Relaxed structures from a DFT study of the 90° Shockley partial in ZnS (F-43m)

They can include metastable forms and reference structures, such as a clean host or a free molecule. Learned potentials proposed many of the starting structures, and made any amorphous part.

A clean dipole's atoms and cell (144 S and 144 Zn atoms), relaxed in r2SCAN:
288
Lattice="18.7432 -18.7617 -0.0002 20.8349 18.7617 -0.0002 0 0 7.6228" pbc="T T T"
S 19.508 -16.038 0.009
Zn 21.647 -15.215 0.009
S 14.919 -12.949 0.009
S 21.557 -12.892 0.009
Zn 17.103 -12.17 0.009
Zn 23.699 -12.028 0.009
S 10.469 -9.83 0.01
S 17.105 -9.811 0.009
S 23.693 -9.725 0.009
Zn 12.675 -9.07 0.009
Zn 19.3 -9.018 0.009
Zn 25.876 -8.902 0.009
S 12.716 -6.67 0.01
S 19.342 -6.676 0.009
S 25.888 -6.608 0.009
Zn 8.235 -5.917 0.009
Zn 14.946 -5.941 0.01
Zn 21.547 -5.856 0.009
Zn 28.1 -5.815 0.009
S 15.044 -3.566 0.009
S 34.561 -3.613 0.009
S 8.182 -3.52 0.009
S 21.639 -3.527 0.01
S 28.125 -3.531 0.009
Zn 3.678 -2.777 0.009
Zn 10.401 -2.844 0.009
Zn 17.297 -2.789 0.01
Zn 23.866 -2.697 0.009
Zn 30.344 -2.695 0.009
S 30.53 -0.464 0.009
S 3.407 -0.431 0.009
S 9.986 -0.399 0.01
S 17.532 -0.443 0.009
S 24.062 -0.374 0.009
S 36.534 -0.429 0.009
Zn 34.194 0.254 0.009
Zn 1.139 0.401 0.009
Zn 19.789 0.39 0.009
Zn 26.323 0.417 0.009
Zn 7.648 0.51 0.01
Zn 13.813 0.619 0.01
S 33.649 2.638 0.009
S 20.07 2.713 0.009
S 7.264 2.792 0.01
S 13.597 2.845 0.01
S 26.707 2.753 0.009
Zn 29.029 3.442 0.009
Zn 35.823 3.438 0.009
Zn 22.314 3.531 0.009
Zn 15.858 3.595 0.009
Zn 9.337 3.758 0.01
S 29.046 5.835 0.009
S 15.876 5.882 0.01
S 22.409 5.868 0.009
S 9.342 6.016 0.01
Zn 31.296 6.514 0.009
Zn 24.635 6.644 0.009
Zn 18.092 6.666 0.01
Zn 11.545 6.763 0.01
S 11.52 9.04 0.01
S 18.09 8.97 0.009
S 24.664 8.996 0.009
Zn 26.877 9.744 0.009
Zn 13.732 9.79 0.01
Zn 20.279 9.78 0.009
S 13.696 12.067 0.009
S 20.246 12.099 0.009
S 26.867 12.115 0.009
Zn 15.875 12.873 0.009
Zn 22.421 12.886 0.009
S 22.345 15.22 0.009
Zn 17.932 16.021 0.009
S 16.191 -16.049 1.916
Zn 18.354 -15.26 1.917
S 18.256 -12.917 1.915
S 24.825 -12.819 1.907
Zn 13.748 -12.237 1.916
Zn 20.426 -12.116 1.916
S 13.78 -9.835 1.917
S 20.414 -9.783 1.916
S 26.968 -9.69 1.916
Zn 15.983 -9.063 1.916
Zn 9.372 -9.047 1.917
Zn 22.593 -8.951 1.918
Zn 29.173 -8.922 1.914
S 16.035 -6.693 1.919
S 9.384 -6.637 1.915
S 22.625 -6.634 1.916
S 29.154 -6.643 1.915
Zn 11.603 -5.904 1.905
Zn 18.253 -5.912 1.915
Zn 31.363 -5.872 1.914
Zn 24.827 -5.805 1.915
S 18.353 -3.562 1.917
S 31.336 -3.614 1.915
S 4.841 -3.528 1.922
S 11.65 -3.478 1.88
S 24.897 -3.496 1.915
Zn 7.03 -2.797 1.933
Zn 13.935 -2.823 1.895
Zn 20.589 -2.746 1.916
Zn 27.131 -2.685 1.915
Zn 33.495 -2.734 1.915
S 33.325 -0.502 1.914
S 6.71 -0.41 1.897
S 14.253 -0.444 1.931
S 20.809 -0.413 1.912
S 27.289 -0.38 1.915
Zn 29.626 0.269 1.915
Zn 4.38 0.419 1.891
Zn 16.568 0.38 1.934
Zn 23.051 0.42 1.914
Zn 37.473 0.38 1.916
Zn 10.445 0.704 1.92
S 4.038 2.734 1.91
S 16.809 2.699 1.914
S 23.366 2.749 1.915
S 30.101 2.676 1.915
S 10.411 2.929 1.911
Zn 32.42 3.242 1.914
Zn 19.048 3.523 1.916
Zn 25.64 3.52 1.915
Zn 6.128 3.655 1.88
Zn 12.623 3.685 1.947
S 32.395 5.723 1.915
S 19.131 5.843 1.916
S 25.717 5.877 1.915
S 12.611 5.953 1.919
Zn 27.961 6.605 1.916
Zn 14.831 6.7 1.92
Zn 21.343 6.655 1.916
Zn 8.235 6.791 1.914
S 14.811 8.984 1.917
S 21.366 8.986 1.916
S 27.986 8.987 1.915
Zn 17.009 9.772 1.916
Zn 23.566 9.77 1.916
S 16.972 12.065 1.915
S 23.548 12.115 1.917
Zn 19.132 12.896 1.915
Zn 25.738 12.872 1.918
S 19.059 15.206 1.915
Zn 21.202 16.016 1.914
S 21.006 18.349 1.919
S 19.516 -16.037 3.821
Zn 21.658 -15.217 3.821
S 14.919 -12.951 3.821
S 21.561 -12.895 3.821
Zn 17.103 -12.171 3.821
Zn 23.708 -12.044 3.821
S 10.471 -9.83 3.821
S 17.106 -9.813 3.821
S 23.696 -9.737 3.821
Zn 12.673 -9.059 3.821
Zn 19.299 -9.018 3.821
Zn 25.875 -8.903 3.821
S 12.704 -6.653 3.821
S 19.343 -6.675 3.821
S 25.887 -6.608 3.821
Zn 8.267 -5.866 3.821
Zn 14.936 -5.926 3.821
Zn 21.547 -5.854 3.821
Zn 28.1 -5.816 3.821
S 34.561 -3.613 3.82
S 15.013 -3.547 3.821
S 21.641 -3.525 3.821
S 28.125 -3.532 3.821
S 8.284 -3.434 3.821
Zn 3.669 -2.76 3.821
Zn 10.55 -2.831 3.821
Zn 17.28 -2.8 3.821
Zn 23.867 -2.696 3.821
Zn 30.344 -2.695 3.821
S 17.556 -0.455 3.821
S 30.53 -0.465 3.821
S 3.44 -0.409 3.821
S 10.966 -0.393 3.821
S 24.059 -0.373 3.821
S 36.53 -0.43 3.82
Zn 34.191 0.254 3.82
Zn 1.16 0.402 3.821
Zn 19.806 0.39 3.821
Zn 26.321 0.417 3.821
Zn 13.288 0.457 3.821
Zn 7.099 0.658 3.821
S 33.648 2.637 3.82
S 13.582 2.746 3.821
S 20.073 2.714 3.821
S 26.707 2.753 3.821
S 7.221 2.893 3.821
Zn 29.029 3.441 3.821
Zn 35.822 3.436 3.82
Zn 15.821 3.547 3.821
Zn 22.317 3.534 3.821
Zn 9.362 3.742 3.821
S 15.864 5.848 3.821
S 29.047 5.834 3.821
S 22.414 5.871 3.821
S 9.337 6.006 3.821
Zn 31.298 6.513 3.821
Zn 18.077 6.653 3.821
Zn 24.64 6.651 3.821
Zn 11.538 6.769 3.821
S 11.517 9.044 3.821
S 18.085 8.961 3.821
S 24.675 9.006 3.821
Zn 13.73 9.792 3.821
Zn 20.274 9.776 3.821
Zn 26.889 9.763 3.821
S 13.695 12.068 3.821
S 20.244 12.097 3.821
S 26.896 12.143 3.821
Zn 15.874 12.874 3.821
Zn 22.419 12.888 3.821
S 22.342 15.224 3.821
Zn 17.933 16.021 3.821
S 16.191 -16.049 5.726
Zn 18.354 -15.26 5.725
S 18.256 -12.917 5.726
S 24.825 -12.819 5.735
Zn 13.748 -12.237 5.726
Zn 20.426 -12.116 5.725
S 13.78 -9.835 5.725
S 20.414 -9.783 5.726
S 26.968 -9.69 5.726
Zn 15.983 -9.063 5.725
Zn 9.372 -9.047 5.725
Zn 22.593 -8.951 5.724
Zn 29.173 -8.922 5.728
S 16.035 -6.693 5.723
S 9.384 -6.637 5.727
S 22.625 -6.634 5.726
S 29.154 -6.643 5.727
Zn 11.603 -5.904 5.736
Zn 18.253 -5.912 5.727
Zn 31.363 -5.872 5.727
Zn 24.827 -5.805 5.727
S 18.353 -3.562 5.725
S 31.336 -3.614 5.726
S 4.841 -3.528 5.72
S 24.897 -3.496 5.727
Zn 7.03 -2.797 5.709
Zn 13.935 -2.823 5.747
Zn 20.589 -2.746 5.726
Zn 27.131 -2.685 5.726
Zn 33.495 -2.734 5.726
S 33.325 -0.502 5.727
S 6.71 -0.41 5.745
S 14.253 -0.444 5.711
S 20.809 -0.413 5.73
S 27.289 -0.38 5.726
Zn 29.626 0.27 5.726
Zn 16.568 0.38 5.708
Zn 23.051 0.42 5.728
Zn 37.473 0.38 5.724
Zn 10.445 0.704 5.722
S 4.038 2.734 5.732
S 16.809 2.699 5.728
S 23.366 2.749 5.727
S 30.101 2.676 5.726
S 10.411 2.929 5.731
Zn 32.42 3.242 5.727
Zn 19.048 3.523 5.726
Zn 25.64 3.52 5.726
Zn 12.623 3.685 5.695
S 32.395 5.723 5.727
S 19.131 5.843 5.726
S 25.717 5.877 5.726
S 12.611 5.953 5.724
Zn 27.961 6.605 5.726
Zn 14.831 6.7 5.721
Zn 21.343 6.655 5.726
Zn 8.235 6.791 5.728
S 14.811 8.984 5.725
S 21.366 8.986 5.726
S 27.986 8.987 5.726
Zn 17.009 9.772 5.726
Zn 23.566 9.77 5.725
S 16.972 12.065 5.726
S 23.548 12.115 5.725
Zn 19.132 12.896 5.726
Zn 25.738 12.872 5.723
S 19.059 15.206 5.727
Zn 21.202 16.016 5.727
S 21.006 18.349 5.722
S 11.65 -3.478 5.762
Zn 4.38 0.419 5.751
Zn 6.128 3.655 5.762

A clean dipole's atoms and cell (144 S and 144 Zn atoms), relaxed in r2SCAN:
288
Lattice="18.637 -18.769 -0.0002 20.9239 18.769 -0.0002 0 0 7.6228" pbc="T T T"
S 17.531 -16.034 1.902
Zn 19.689 -15.239 1.902
S 12.936 -12.935 1.903
S 19.586 -12.91 1.902
Zn 15.126 -12.166 1.902
Zn 21.747 -12.093 1.902
S 15.125 -9.801 1.903
S 21.724 -9.775 1.902
S 28.277 -9.694 1.902
Zn 10.689 -9.048 1.903
Zn 17.325 -9.025 1.902
Zn 23.894 -8.923 1.902
S 17.364 -6.676 1.903
S 30.458 -6.668 1.902
S 10.72 -6.636 1.903
S 23.908 -6.625 1.902
Zn 6.256 -5.917 1.903
Zn 12.951 -5.921 1.903
Zn 19.577 -5.875 1.902
Zn 32.636 -5.856 1.902
Zn 26.115 -5.816 1.902
S 32.582 -3.582 1.902
S 6.214 -3.531 1.903
S 13.033 -3.527 1.902
S 19.668 -3.54 1.902
S 26.146 -3.533 1.902
Zn 8.418 -2.825 1.903
Zn 15.307 -2.796 1.902
Zn 21.899 -2.708 1.902
Zn 28.363 -2.693 1.902
Zn 34.702 -2.716 1.902
S 28.571 -0.465 1.903
S 1.501 -0.414 1.903
S 8.106 -0.392 1.903
S 15.596 -0.441 1.902
S 22.114 -0.384 1.903
S 34.585 -0.405 1.902
Zn 32.255 0.271 1.902
Zn 5.715 0.424 1.903
Zn 17.874 0.399 1.902
Zn 24.383 0.417 1.902
Zn 38.807 0.405 1.902
Zn 11.866 0.695 1.902
S 5.421 2.738 1.903
S 18.181 2.719 1.902
S 24.802 2.749 1.902
S 31.746 2.66 1.902
S 11.756 2.914 1.903
Zn 27.129 3.445 1.902
Zn 20.431 3.54 1.902
Zn 33.924 3.456 1.902
Zn 14.011 3.649 1.902
Zn 7.472 3.742 1.903
S 27.154 5.835 1.902
S 14.01 5.928 1.903
S 20.526 5.874 1.903
S 7.473 6.006 1.903
Zn 29.405 6.522 1.902
Zn 16.227 6.705 1.902
Zn 22.753 6.652 1.902
Zn 9.653 6.802 1.903
S 29.416 8.938 1.902
S 16.214 9.004 1.903
S 22.78 9 1.903
Zn 24.993 9.749 1.903
Zn 11.851 9.828 1.903
Zn 18.405 9.808 1.903
S 18.365 12.122 1.903
S 24.98 12.114 1.903
Zn 20.542 12.908 1.902
S 20.464 15.238 1.903
Zn 22.629 16.011 1.902
S 20.815 -16.046 3.808
Zn 16.375 -15.261 3.808
S 16.277 -12.912 3.808
S 22.865 -12.891 3.808
Zn 18.456 -12.131 3.808
Zn 24.993 -11.993 3.808
S 11.797 -9.817 3.808
S 18.437 -9.792 3.808
S 24.988 -9.708 3.808
Zn 14.002 -9.054 3.808
Zn 20.625 -8.985 3.808
Zn 27.181 -8.911 3.808
S 7.401 -6.651 3.808
S 14.05 -6.674 3.808
S 20.65 -6.659 3.808
S 27.172 -6.633 3.808
Zn 9.603 -5.882 3.809
Zn 16.276 -5.914 3.808
Zn 29.379 -5.855 3.808
Zn 22.85 -5.821 3.808
S 16.373 -3.556 3.808
S 29.36 -3.598 3.808
S 22.924 -3.51 3.808
S 9.632 -3.44 3.809
Zn 5.034 -2.795 3.808
Zn 11.912 -2.838 3.808
Zn 18.622 -2.756 3.808
Zn 25.157 -2.685 3.808
Zn 31.516 -2.702 3.808
S 31.366 -0.469 3.808
S 4.776 -0.431 3.809
S 12.27 -0.418 3.808
S 18.864 -0.419 3.808
S 25.34 -0.383 3.808
S 37.805 -0.396 3.808
Zn 27.685 0.28 3.808
Zn 2.5 0.401 3.808
Zn 14.669 0.417 3.808
Zn 21.118 0.418 3.808
Zn 35.54 0.398 3.808
Zn 8.482 0.732 3.809
S 14.935 2.729 3.808
S 21.466 2.744 3.808
S 28.197 2.679 3.808
S 35.126 2.735 3.808
S 8.585 2.951 3.808
Zn 30.518 3.256 3.808
Zn 17.183 3.55 3.808
Zn 23.745 3.521 3.808
Zn 4.307 3.566 3.808
Zn 10.752 3.76 3.808
S 30.502 5.736 3.808
S 17.255 5.866 3.808
S 23.827 5.876 3.808
S 10.744 6.016 3.808
Zn 32.689 6.544 3.808
Zn 26.072 6.606 3.808
Zn 19.47 6.674 3.808
Zn 12.962 6.753 3.808
S 12.938 9.032 3.808
S 19.484 9 3.808
S 26.097 8.983 3.808
Zn 28.317 9.716 3.808
Zn 15.136 9.815 3.808
Zn 21.685 9.781 3.808
S 15.095 12.104 3.808
S 21.658 12.12 3.808
Zn 17.258 12.928 3.808
Zn 23.849 12.875 3.808
S 17.187 15.236 3.808
S 23.777 15.227 3.808
Zn 19.334 16.041 3.808
S 17.531 -16.034 5.714
Zn 19.689 -15.239 5.714
S 12.936 -12.935 5.714
S 19.586 -12.91 5.714
Zn 15.126 -12.166 5.714
Zn 21.747 -12.093 5.714
S 15.125 -9.801 5.714
S 21.724 -9.775 5.714
S 28.277 -9.695 5.714
Zn 10.689 -9.048 5.714
Zn 17.325 -9.025 5.714
Zn 23.894 -8.923 5.714
S 17.364 -6.676 5.714
S 30.458 -6.668 5.714
S 10.72 -6.636 5.714
S 23.908 -6.625 5.714
Zn 6.256 -5.917 5.714
Zn 12.951 -5.921 5.714
Zn 19.577 -5.875 5.714
Zn 32.636 -5.856 5.714
Zn 26.115 -5.816 5.714
S 32.582 -3.582 5.714
S 6.214 -3.531 5.714
S 13.033 -3.527 5.714
S 19.668 -3.54 5.714
S 26.147 -3.533 5.714
Zn 8.418 -2.825 5.714
Zn 15.307 -2.796 5.714
Zn 21.899 -2.708 5.714
Zn 28.363 -2.693 5.714
Zn 34.702 -2.716 5.714
S 28.572 -0.465 5.714
S 1.501 -0.414 5.714
S 8.106 -0.393 5.715
S 15.596 -0.441 5.714
S 22.114 -0.384 5.714
S 34.584 -0.405 5.714
Zn 32.255 0.271 5.714
Zn 5.715 0.424 5.714
Zn 17.874 0.399 5.714
Zn 24.383 0.417 5.714
Zn 38.807 0.405 5.714
Zn 11.866 0.695 5.713
S 5.421 2.737 5.714
S 18.181 2.719 5.714
S 24.802 2.749 5.714
S 31.746 2.66 5.714
S 11.756 2.914 5.714
Zn 27.129 3.445 5.714
Zn 20.431 3.54 5.714
Zn 33.924 3.456 5.714
Zn 14.011 3.649 5.714
Zn 7.472 3.742 5.714
S 27.154 5.835 5.714
S 14.01 5.928 5.714
S 20.526 5.874 5.714
S 7.473 6.006 5.714
Zn 29.405 6.522 5.714
Zn 16.227 6.705 5.714
Zn 22.753 6.652 5.714
Zn 9.653 6.802 5.714
S 29.416 8.938 5.714
S 16.214 9.004 5.714
S 22.78 9 5.714
Zn 24.993 9.749 5.714
Zn 11.851 9.828 5.714
Zn 18.405 9.808 5.714
S 18.365 12.122 5.714
S 24.98 12.114 5.714
Zn 20.542 12.908 5.714
S 20.464 15.238 5.714
Zn 22.629 16.011 5.714
S 20.815 -16.046 7.619
Zn 16.375 -15.261 7.619
S 16.277 -12.912 7.62
S 22.865 -12.891 7.619
Zn 18.456 -12.131 7.619
Zn 24.993 -11.993 7.62
S 11.797 -9.817 7.62
S 18.437 -9.792 7.62
S 24.988 -9.708 7.62
Zn 14.002 -9.054 7.62
Zn 20.625 -8.985 7.62
Zn 27.181 -8.911 7.619
S 7.401 -6.651 7.62
S 14.05 -6.674 7.62
S 20.65 -6.659 7.62
S 27.172 -6.633 7.62
Zn 9.603 -5.882 7.62
Zn 16.276 -5.914 7.62
Zn 29.379 -5.855 7.619
Zn 22.85 -5.821 7.62
S 16.373 -3.556 7.62
S 29.36 -3.598 7.619
S 22.924 -3.51 7.619
S 9.632 -3.44 7.62
Zn 5.034 -2.795 7.62
Zn 11.912 -2.838 7.62
Zn 18.622 -2.756 7.619
Zn 25.157 -2.685 7.619
Zn 31.516 -2.702 7.619
S 31.366 -0.469 7.62
S 4.776 -0.431 7.62
S 12.27 -0.418 7.619
S 18.864 -0.419 7.62
S 25.34 -0.383 7.62
S 37.805 -0.396 7.619
Zn 27.685 0.28 7.62
Zn 2.5 0.401 7.62
Zn 14.669 0.417 7.62
Zn 21.118 0.418 7.62
Zn 35.54 0.398 7.62
Zn 8.482 0.732 7.621
S 14.935 2.729 7.62
S 21.466 2.744 7.62
S 28.197 2.679 7.62
S 35.126 2.735 7.62
S 8.585 2.951 7.62
Zn 30.518 3.256 7.62
Zn 17.183 3.55 7.62
Zn 23.745 3.521 7.62
Zn 4.307 3.566 7.62
Zn 10.752 3.76 7.62
S 30.502 5.736 7.62
S 17.255 5.866 7.62
S 23.827 5.876 7.62
S 10.744 6.016 7.62
Zn 32.689 6.544 7.62
Zn 26.072 6.606 7.62
Zn 19.47 6.674 7.62
Zn 12.962 6.753 7.62
S 12.938 9.032 7.62
S 19.484 9 7.62
S 26.097 8.983 7.62
Zn 28.317 9.716 7.62
Zn 15.136 9.815 7.62
Zn 21.685 9.781 7.62
S 15.095 12.104 7.62
S 21.658 12.12 7.62
Zn 17.258 12.928 7.62
Zn 23.849 12.875 7.62
S 17.187 15.236 7.62
S 23.777 15.227 7.62
Zn 19.334 16.041 7.62

A clean dipole's atoms and cell (144 S and 144 Zn atoms), relaxed in r2SCAN:
288
Lattice="18.6365 -18.7682 -0.0001 20.9275 18.7682 -0.0001 0 0 7.6228" pbc="T T T"
S 21.357 -16.05 -0.001
Zn 16.917 -15.265 -0.001
S 16.819 -12.916 -0.001
S 23.408 -12.896 -0.001
Zn 12.307 -12.229 -0.001
Zn 18.999 -12.135 -0.001
S 12.339 -9.821 -0.001
S 18.979 -9.797 -0.001
Zn 14.544 -9.058 -0.001
Zn 21.168 -8.99 -0.001
Zn 27.725 -8.916 -0.001
S 7.943 -6.655 -0.001
S 14.592 -6.678 -0.001
S 21.193 -6.664 -0.001
S 27.716 -6.638 -0.001
Zn 10.145 -5.887 -0.001
Zn 16.818 -5.918 -0.001
Zn 29.923 -5.859 -0.001
Zn 23.393 -5.826 -0.001
S 16.916 -3.56 -0.001
S 29.904 -3.603 -0.001
S 23.467 -3.514 -0.001
S 10.174 -3.444 -0.001
Zn 5.576 -2.8 -0.001
Zn 12.455 -2.843 -0.001
Zn 19.165 -2.76 -0.001
Zn 25.701 -2.69 -0.001
S 31.91 -0.473 -0.001
S 5.318 -0.436 -0.001
S 12.813 -0.423 -0.001
S 19.407 -0.424 -0.001
S 25.883 -0.388 -0.001
S 38.35 -0.4 -0.001
Zn 28.228 0.275 -0.001
Zn 3.042 0.396 -0.001
Zn 15.212 0.412 -0.001
Zn 21.662 0.413 -0.001
Zn 9.024 0.727 -0.001
S 15.478 2.724 -0.001
S 22.01 2.739 -0.001
S 28.741 2.674 -0.001
S 35.671 2.73 -0.001
S 9.129 2.946 -0.001
Zn 31.063 3.25 -0.001
Zn 17.726 3.545 -0.001
Zn 24.289 3.516 -0.001
Zn 4.85 3.561 -0.001
S 31.047 5.731 -0.001
S 17.799 5.861 -0.001
S 24.372 5.871 -0.001
S 11.288 6.011 -0.001
Zn 26.617 6.601 -0.001
Zn 20.014 6.669 -0.001
S 13.482 9.026 -0.001
S 20.029 8.995 -0.001
S 26.642 8.978 -0.001
Zn 28.862 9.71 -0.001
Zn 15.68 9.809 -0.001
Zn 22.23 9.776 -0.001
S 15.64 12.099 -0.001
S 22.203 12.115 -0.001
Zn 17.803 12.923 -0.001
Zn 24.394 12.87 -0.001
S 17.732 15.231 -0.001
S 24.323 15.222 -0.001
Zn 19.879 16.036 -0.001
Zn 18.425 -18.368 1.905
S 18.074 -16.038 1.905
Zn 20.231 -15.243 1.905
S 13.478 -12.939 1.905
S 20.129 -12.914 1.905
Zn 15.668 -12.17 1.905
Zn 22.29 -12.097 1.905
S 15.667 -9.806 1.905
S 22.267 -9.779 1.905
Zn 11.231 -9.052 1.905
Zn 17.868 -9.03 1.905
Zn 24.437 -8.928 1.905
S 17.906 -6.681 1.905
S 31.001 -6.672 1.905
S 11.262 -6.64 1.905
S 24.451 -6.63 1.905
Zn 6.798 -5.922 1.905
Zn 13.493 -5.926 1.905
Zn 20.119 -5.88 1.905
Zn 26.658 -5.821 1.905
S 33.126 -3.586 1.905
S 6.756 -3.536 1.905
S 13.575 -3.532 1.905
S 20.211 -3.544 1.905
S 26.69 -3.537 1.905
Zn 8.96 -2.83 1.905
Zn 15.85 -2.8 1.905
Zn 22.442 -2.712 1.905
Zn 28.907 -2.697 1.905
Zn 35.247 -2.721 1.905
S 29.115 -0.47 1.905
S 2.043 -0.419 1.905
S 8.648 -0.397 1.905
S 16.139 -0.446 1.905
S 22.658 -0.388 1.905
S 35.13 -0.41 1.905
Zn 32.801 0.266 1.905
Zn 6.258 0.418 1.905
Zn 18.417 0.394 1.905
Zn 24.926 0.413 1.905
Zn 12.41 0.69 1.905
S 5.965 2.733 1.905
S 18.725 2.714 1.905
S 25.346 2.744 1.905
S 32.292 2.655 1.905
S 12.3 2.91 1.905
Zn 27.674 3.44 1.905
Zn 20.975 3.535 1.905
Zn 34.469 3.451 1.905
Zn 14.555 3.644 1.905
Zn 8.016 3.737 1.905
S 27.699 5.83 1.905
S 14.554 5.923 1.905
S 21.07 5.869 1.905
S 8.017 6.001 1.905
Zn 29.95 6.517 1.905
Zn 23.298 6.647 1.905
Zn 16.771 6.7 1.905
Zn 10.197 6.797 1.905
S 29.962 8.933 1.905
S 16.758 8.999 1.905
S 23.325 8.994 1.905
S 10.184 9.069 1.905
Zn 25.538 9.744 1.905
Zn 12.395 9.823 1.905
Zn 18.949 9.802 1.905
S 18.91 12.117 1.905
S 25.526 12.108 1.905
Zn 14.543 12.908 1.905
Zn 21.087 12.903 1.905
S 21.009 15.233 1.905
Zn 23.175 16.006 1.905
S 21.357 -16.05 3.811
Zn 16.917 -15.265 3.811
S 16.819 -12.916 3.811
S 23.408 -12.896 3.81
Zn 12.307 -12.229 3.811
Zn 18.999 -12.135 3.811
Zn 25.536 -11.998 3.81
S 12.339 -9.821 3.811
S 18.979 -9.797 3.811
S 25.532 -9.712 3.81
Zn 14.544 -9.058 3.811
Zn 21.168 -8.99 3.811
Zn 27.725 -8.916 3.811
S 7.943 -6.655 3.811
S 14.592 -6.678 3.811
S 21.193 -6.664 3.811
S 27.716 -6.638 3.811
Zn 10.145 -5.887 3.811
Zn 16.818 -5.918 3.811
Zn 29.923 -5.859 3.811
Zn 23.393 -5.826 3.811
S 16.916 -3.56 3.811
S 29.904 -3.603 3.811
S 23.467 -3.514 3.811
S 10.174 -3.444 3.811
Zn 5.576 -2.8 3.811
Zn 12.455 -2.843 3.811
Zn 19.165 -2.76 3.811
Zn 25.701 -2.69 3.811
Zn 32.06 -2.707 3.81
S 31.91 -0.473 3.81
S 5.318 -0.436 3.811
S 12.813 -0.423 3.811
S 19.407 -0.424 3.811
S 25.884 -0.388 3.811
S 38.35 -0.4 3.811
Zn 28.228 0.275 3.811
Zn 3.042 0.396 3.811
Zn 15.212 0.412 3.811
Zn 21.662 0.413 3.811
Zn 36.085 0.393 3.81
Zn 9.024 0.727 3.811
S 15.478 2.724 3.811
S 22.01 2.739 3.811
S 28.741 2.674 3.811
S 35.671 2.73 3.81
S 9.129 2.946 3.811
Zn 31.063 3.25 3.811
Zn 17.726 3.545 3.811
Zn 24.289 3.516 3.811
Zn 4.85 3.561 3.811
Zn 11.295 3.754 3.811
S 31.047 5.731 3.811
S 17.799 5.861 3.811
S 24.372 5.871 3.811
S 11.288 6.011 3.811
Zn 26.617 6.601 3.811
Zn 13.505 6.748 3.811
Zn 20.014 6.669 3.811
S 13.482 9.026 3.811
S 20.029 8.995 3.811
S 26.642 8.978 3.811
Zn 28.862 9.71 3.811
Zn 15.68 9.809 3.811
Zn 22.23 9.776 3.811
S 15.64 12.099 3.811
S 22.203 12.115 3.811
Zn 17.803 12.923 3.811
Zn 24.394 12.87 3.811
S 17.732 15.231 3.811
S 24.323 15.222 3.811
Zn 19.879 16.036 3.811
Zn 18.425 -18.368 5.716
S 18.074 -16.038 5.716
Zn 20.231 -15.243 5.716
S 13.478 -12.939 5.716
S 20.128 -12.914 5.716
Zn 15.668 -12.17 5.716
Zn 22.29 -12.097 5.716
S 15.667 -9.806 5.716
S 22.267 -9.779 5.716
Zn 11.231 -9.052 5.716
Zn 17.868 -9.03 5.716
Zn 24.437 -8.928 5.716
S 17.906 -6.681 5.716
S 31.001 -6.672 5.716
S 11.262 -6.64 5.717
S 24.451 -6.63 5.716
Zn 6.798 -5.922 5.717
Zn 13.493 -5.926 5.716
Zn 20.119 -5.88 5.716
Zn 26.658 -5.821 5.716
S 33.126 -3.586 5.716
S 6.756 -3.536 5.717
S 13.575 -3.532 5.716
S 20.211 -3.544 5.716
S 26.69 -3.538 5.716
Zn 8.96 -2.83 5.716
Zn 15.85 -2.8 5.716
Zn 22.442 -2.712 5.716
Zn 28.907 -2.697 5.716
Zn 35.247 -2.721 5.716
S 29.116 -0.47 5.717
S 2.043 -0.419 5.717
S 8.649 -0.398 5.716
S 16.139 -0.446 5.716
S 22.658 -0.388 5.716
S 35.129 -0.41 5.716
Zn 32.8 0.266 5.716
Zn 6.258 0.419 5.717
Zn 18.417 0.394 5.716
Zn 24.926 0.413 5.716
Zn 12.409 0.69 5.716
S 5.965 2.733 5.717
S 18.725 2.714 5.716
S 25.346 2.744 5.716
S 32.291 2.655 5.716
S 12.3 2.91 5.716
Zn 27.674 3.44 5.716
Zn 20.975 3.535 5.716
Zn 34.469 3.451 5.716
Zn 14.555 3.644 5.716
Zn 8.016 3.736 5.716
S 27.699 5.83 5.716
S 14.554 5.923 5.716
S 21.07 5.869 5.716
S 8.017 6.001 5.716
Zn 29.95 6.517 5.716
Zn 23.298 6.647 5.716
Zn 16.771 6.7 5.716
Zn 10.196 6.797 5.716
S 29.962 8.933 5.716
S 16.758 8.999 5.716
S 23.325 8.994 5.716
S 10.184 9.069 5.716
Zn 25.538 9.744 5.716
Zn 12.395 9.823 5.716
Zn 18.949 9.802 5.716
S 18.91 12.117 5.716
S 25.526 12.108 5.716
Zn 14.543 12.908 5.716
Zn 21.087 12.903 5.716
S 21.009 15.233 5.716
Zn 23.175 16.006 5.716
Zn 25.536 -11.998 7.622
S 25.532 -9.712 7.622
Zn 32.06 -2.707 7.622
Zn 36.085 0.393 7.622
Zn 11.295 3.754 7.622
Zn 13.505 6.748 7.622

The stacking fault alone (6 S and 6 Zn atoms), relaxed in r2SCAN:
12
Lattice="3.3008 0 1.9057 2.2005 18.6903 0 0 0 3.8114" pbc="T T T"
Zn 2.2 6.621 1.906
S 2.2 8.956 1.906
Zn 4.401 9.733 1.906
S 4.401 12.068 1.906
Zn 2.2 15.962 1.906
S 2.2 18.3 1.906
Zn 1.1 0.393 3.811
S 1.1 2.731 3.811
Zn 3.301 3.51 3.811
S 3.301 5.844 3.811
Zn 3.301 12.845 3.811
S 3.301 15.179 3.811
